Relaxed surfaces of KLiY2Ge2S6 (P-1)

Miller indices refer to the conventional cell with roughly a = 6.8 Å, b = 6.8 Å, c = 7.4 Å, alpha = 98.8°, beta = 98.8°, gamma = 120.0°. A slab's termination, or an adsorbate's site, needn't be the most stable one. Unless it was free, the lattice is the bulk crystal's, which may come from another functional.

A (1-11) slab (12 Ge, 6 K, 6 Li, 36 S and 12 Y atoms), relaxed in r2SCAN+rVV10:
72
Lattice="9.5219 0 0 -1.9539 13.2863 0 0 0 29.3293" pbc="T T F"
Li 7.444 10.536 8.032
S 6.08 4.276 8.524
S 5.134 11.037 8.503
S -0.889 12.453 8.67
S 0.213 5.672 8.867
Ge 3.992 5.082 9.216
Ge 2.989 11.767 9.247
Y 7.32 6.436 9.453
Y 6.279 13.239 9.624
S 8.014 9.057 9.787
K 2.532 1.703 9.85
S 4.715 7.269 9.908
K 1.631 8.222 9.911
S 5.609 0.635 10.006
S 8.996 2.35 10.368
Ge -0.616 11.228 10.675
Y 6.481 3.077 10.922
Ge 0.299 4.648 10.923
Y 5.554 9.644 10.861
S 3.986 4.051 11.415
S 3.1 10.681 11.38
S 7.643 5.391 11.784
S 6.869 11.884 11.751
Li 4.657 6.339 12.391
Li 3.422 13.051 12.464
S 2.72 0.649 13.008
S 1.777 7.304 13.006
S 6.367 1.96 13.443
S 5.418 8.618 13.38
Ge 0.569 1.464 13.718
Ge -0.364 8.107 13.703
Y 3.881 2.95 13.908
Y 2.937 9.592 13.895
S 1.327 3.615 14.531
S 0.383 10.268 14.515
K 7.772 4.51 14.665
K 6.795 11.153 14.665
S 4.695 5.406 14.798
S 3.685 12.039 14.814
Y 2.141 6.071 15.421
Y 1.131 12.715 15.434
Ge 6.386 0.914 15.626
Ge 5.452 7.557 15.611
S 0.603 0.403 15.95
S -0.346 7.06 15.886
S 4.244 1.717 16.323
S 3.302 8.371 16.321
Li 1.364 2.682 16.938
Li 0.645 9.256 16.865
S 7.901 3.629 17.546
S 6.721 10.423 17.579
S 2.036 4.969 17.914
S 0.968 11.626 17.949
Ge 5.722 4.372 18.406
Y -0.46 5.944 18.408
Y -1.486 12.663 18.468
Ge 4.684 11.079 18.654
S 6.547 6.671 18.961
S 0.413 8.386 19.323
K 4.39 0.798 19.418
S 1.307 1.752 19.421
K 3.489 7.318 19.479
S 5.575 13.25 19.542
Y 7.311 9.068 19.706
Y 8.223 2.585 19.877
Ge 2.03 3.939 20.114
Ge 1.078 10.54 20.082
S 5.808 3.349 20.462
S 4.957 9.854 20.659
S -0.058 4.744 20.805
S -1.066 11.27 20.827
Li 6.145 11.771 21.298

A (11-2) slab (8 Ge, 4 K, 4 Li, 24 S and 8 Y atoms), relaxed in r2SCAN+rVV10:
48
Lattice="8.4977 0 0 -0.356 11.9955 0 0 0 25.1" pbc="T T F"
K 3.893 6.001 7.981
S 6.236 11.831 7.979
Ge 4.609 10.105 8.136
S 6.621 4.137 8.213
S 5.995 8.345 8.213
Y 8.23 2.014 8.442
S 1.313 7.964 8.368
S 1.658 0.107 8.486
S 1.907 3.609 8.452
Li 8.068 6.225 8.579
Y 8.14 9.961 8.56
Ge 3.374 1.749 8.757
Ge 6.503 4.12 10.562
S 8.042 2.254 11.008
S 8.244 5.81 10.98
Y 1.501 7.89 11.03
K 5.619 11.978 11.146
S 3.394 1.819 11.204
Y 1.705 3.946 11.154
S 3.468 6.031 11.244
S 8.157 9.969 11.168
Li 1.27 11.974 11.184
S 3.608 9.614 11.268
Ge 5.133 7.791 11.457
Ge 8.157 9.942 13.643
S 1.184 8.119 13.832
Y 3.443 1.792 13.946
S 1.754 3.919 13.896
Li 3.522 5.759 13.916
S 5.133 7.764 13.932
S 1.324 11.702 13.856
K 7.671 5.755 13.954
S 5.604 3.483 14.092
Y 3.291 9.843 14.07
S 5.046 11.923 14.12
Ge 7.142 1.617 14.538
Ge 1.774 3.989 16.343
Y 5.15 7.772 16.54
Li 5.222 11.508 16.521
S 3.241 2.128 16.648
S 3.49 5.63 16.614
Y 5.415 3.723 16.658
S 3.479 9.769 16.732
S 7.024 1.601 16.887
S 7.295 9.388 16.887
Ge 0.183 7.628 16.964
S 7.054 5.902 17.121
K 0.899 11.732 17.119

A (2-11) slab (8 Ge, 4 K, 4 Li, 24 S and 8 Y atoms), relaxed in r2SCAN+rVV10:
48
Lattice="9.5219 0 0 4.2042 10.6859 0 0 0 25.1237" pbc="T T F"
K 7.989 7.07 8.002
S 8.967 0.541 8.17
S 6.408 4.131 8.201
S 4.942 7.926 8.237
Ge 5.711 10.305 8.213
S 9.53 9.877 8.345
S 11.059 6.296 8.4
Li 5.679 1.651 8.505
S 2.828 2.946 8.485
Y 4.088 5.353 8.504
Y 11.958 8.92 8.639
Ge 10.257 3.992 8.755
Ge 6.55 4.111 10.55
S 2.24 0.028 10.829
Li 10.61 6.521 10.917
S 5.652 1.832 10.992
S 4.431 5.161 11.046
Y 9.11 9.913 10.964
K 8.739 1.183 11.114
Y 3.139 2.73 11.169
S 10.274 4.054 11.22
S 11.626 8.801 11.248
S 8.016 7.441 11.327
Ge 5.81 8.363 11.415
Ge 11.551 9.072 13.709
S 9.345 9.993 13.796
S 2.883 2.695 13.904
S 5.735 8.633 13.875
Y 10.017 4.019 13.955
K 4.418 5.566 14.01
S 8.726 1.588 14.077
S 7.505 4.917 14.131
Li 2.547 0.228 14.207
Y 8.251 7.522 14.16
S 10.916 6.721 14.295
Ge 6.607 2.638 14.574
Ge 2.899 2.757 16.369
Y 5.403 8.515 16.485
Y 9.068 1.396 16.62
S 10.329 3.803 16.639
Li 7.478 5.098 16.619
S 2.098 0.453 16.724
S 7.831 7.558 16.778
S 6.749 2.618 16.923
Ge 11.65 7.13 16.911
S 12.419 9.509 16.886
S 4.189 6.208 16.954
K 9.372 10.365 17.122

A (-211) slab (8 Ge, 4 K, 4 Li, 24 S and 8 Y atoms), relaxed in r2SCAN+rVV10:
48
Lattice="8.4977 0 0 2.9937 10.5912 0 0 0 31.3302" pbc="T T F"
Ge 6.346 10.293 7.943
S 2.536 1.501 8.952
S 5.232 8.666 9.126
S 7.988 5.412 9.568
K 4.156 3.419 10.731
Ge 9.779 6.352 10.707
Y 6.429 7.042 10.942
Y 4.747 10.58 11.004
Li 8.346 3.601 11.156
S 8.326 1.367 12.054
S 8.554 7.874 12.145
S 1.641 4.675 12.493
S 4.625 8.335 12.594
S 3.521 1.005 12.701
S 6.03 5.037 12.667
K 10.482 9.57 13.917
Y 1.479 2.367 13.954
Ge 4.558 6.379 14.018
Y 8.273 5.894 14.067
Ge 5.143 1.897 14.298
Li 6.169 9.486 14.281
S 3.61 3.223 15.534
S 6.332 7.159 15.492
S 8.233 3.65 15.589
S 8.051 10.526 15.741
S 1.182 0.362 15.796
S 9.951 7.017 15.838
Ge 8.147 1.688 17.032
Li 1.617 4.69 17.049
Ge 3.227 7.797 17.312
Y 8.01 8.282 17.263
Y 3.313 1.217 17.376
K 5.802 4.606 17.413
S 1.271 2.58 18.629
S 3.16 5.841 18.736
S 10.254 9.139 18.663
S 6.145 9.501 18.837
S 7.73 6.302 19.185
S 4.963 2.217 19.277
Li 7.937 10.575 20.174
Y 3.038 3.596 20.326
Y 9.854 7.134 20.389
K 0.636 0.166 20.599
Ge 6.504 7.823 20.623
S 8.296 8.764 21.762
S 2.554 5.51 22.204
S 2.256 2.084 22.379
Ge 1.44 3.883 23.387

A (1-10) slab (8 Ge, 4 K, 4 Li, 24 S and 8 Y atoms), relaxed in r2SCAN+rVV10:
48
Lattice="8.4977 0 0 1.3964 11.398 0 0 0 27.55" pbc="T T F"
K 2.334 2.767 7.836
S 6.636 5.46 7.808
S 3.034 11.126 7.84
Li 2.638 8.857 8.318
Ge 8.339 5.159 9.253
Ge 4.807 10.818 9.388
S 4.612 8.408 9.542
S 8.306 2.686 9.634
Y 0.017 0.102 9.928
Y 5.125 5.804 9.878
S 4.482 3.18 10.099
S 9.442 8.83 10.067
S 7.202 5.584 11.377
S 3.537 11.276 11.41
S 6.58 0.177 11.848
Y 6.68 2.904 11.752
S 3.15 5.926 11.829
Y 3.09 8.593 11.791
Ge 3.026 3.521 11.929
Ge 7.938 9.157 11.889
S 4.755 3.339 13.632
S 1.128 8.945 13.645
Li 4.842 5.908 13.741
Li 8.247 0.156 13.809
K 3.995 0.27 13.793
K 9.094 5.795 13.757
S 8.334 2.725 13.918
S 4.86 8.517 13.905
Ge 1.565 2.543 15.621
S 1.441 0.138 15.721
S 6.509 5.887 15.702
Ge 6.547 8.306 15.661
Y 6.409 3.161 15.798
Y 2.897 8.869 15.759
S 2.451 6.187 16.14
S 5.886 0.48 16.173
S 8.607 2.884 17.451
S 5.043 8.632 17.483
Y 4.574 5.962 17.622
Y 7.964 0.261 17.672
S 4.783 3.378 17.916
S 1.376 9.054 18.008
Ge 1.18 6.644 18.162
Ge 4.75 0.905 18.297
Li 3.35 8.605 19.232
S 6.453 0.604 19.742
K 2.257 3.298 19.714
S 2.954 6.336 19.71

A (110) slab (8 Ge, 4 K, 4 Li, 24 S and 8 Y atoms), relaxed in r2SCAN+rVV10:
48
Lattice="7.5466 0 0 0.0426 12.0007 0 0 0 28.3076" pbc="T T F"
S 0.358 9.274 7.901
S 4.873 11.675 7.888
S 4.659 3.92 8.048
K 2.017 11.678 8.94
Ge 0.978 7.619 9.179
Y 5.407 1.738 9.336
Ge 2.782 3.954 9.359
Y 5.866 9.961 9.493
Li 5.58 5.353 9.744
S 6.623 7.478 10.59
S 3.248 1.98 10.816
S 6.908 11.917 10.883
S 6.774 3.413 11.074
S 3.532 5.554 11.083
S 3.612 9.702 11.102
Ge 0.085 1.623 12.406
Y 4.612 7.584 12.5
Li 4.574 11.697 12.489
Y 4.538 3.591 12.623
K 0.814 5.6 12.594
Ge 1.73 9.752 12.666
S 5.686 1.474 13.888
S 2.373 7.874 14.015
S 5.606 5.632 14.153
S 2.634 11.418 14.154
S 5.867 9.176 14.293
S 2.512 3.575 14.419
Ge 6.511 7.298 15.641
Y 3.66 1.458 15.685
K 7.427 11.45 15.714
Li 3.666 5.353 15.818
Y 3.629 9.466 15.808
Ge 0.566 3.426 15.901
S 1.424 1.636 17.233
S 4.628 7.347 17.206
S 4.709 11.496 17.225
S 1.332 5.133 17.425
S 4.95 3.069 17.492
S 1.617 9.572 17.718
Li 2.661 11.697 18.563
Y 2.375 7.089 18.815
Ge 5.416 1.095 18.948
Y 2.791 3.311 18.972
Ge 7.262 9.431 19.128
K 6.223 5.372 19.368
S 3.539 1.129 20.26
S 3.367 5.375 20.42
S 0.336 7.776 20.407

A (011) slab (6 Ge, 3 K, 3 Li, 18 S and 6 Y atoms), relaxed in r2SCAN+rVV10 with the first 20 atoms held:
36
Lattice="6.753 0 0 -2.5822 10.699 0 0 0 29.6761" pbc="T T F"
S 1.399 1.349 11.798
Ge 2.432 3.54 12.026
S 0.073 8.59 12.556
Li 3.555 0.309 12.829
K -1.112 5.658 12.829
S 4.455 2.727 13.101
Ge 2.096 7.777 13.632
S 3.129 9.967 13.859
S 1.323 4.166 14.049
Y 0.048 1.762 14.124
S 2.124 0.855 15.627
Y 3.4 3.259 15.552
S 4.49 5.753 15.817
Ge -1.23 7.943 16.045
S 5.745 2.294 16.575
Li -0.107 4.712 16.847
K 1.978 10.062 16.847
S 0.793 7.13 17.12
Ge 1.016 1.481 17.65
S 2.049 3.672 17.878
S 2.387 7.731 7.788
Ge 3.532 9.644 7.937
K 2.378 1.213 8.772
S -1.176 8.985 9.146
Y 1.243 8.348 10.022
S 2.471 10.626 10.004
Y -2.249 9.53 11.519
S 3.146 7.17 11.605
S 4.475 8.53 18.14
Y 3.112 6.104 18.183
Y -0.328 7.246 19.632
S 5.094 5.06 19.708
S 2.138 6.992 20.537
Li 3.616 8.806 20.498
Ge 4.089 6.028 21.731
S -1.449 8.013 21.851
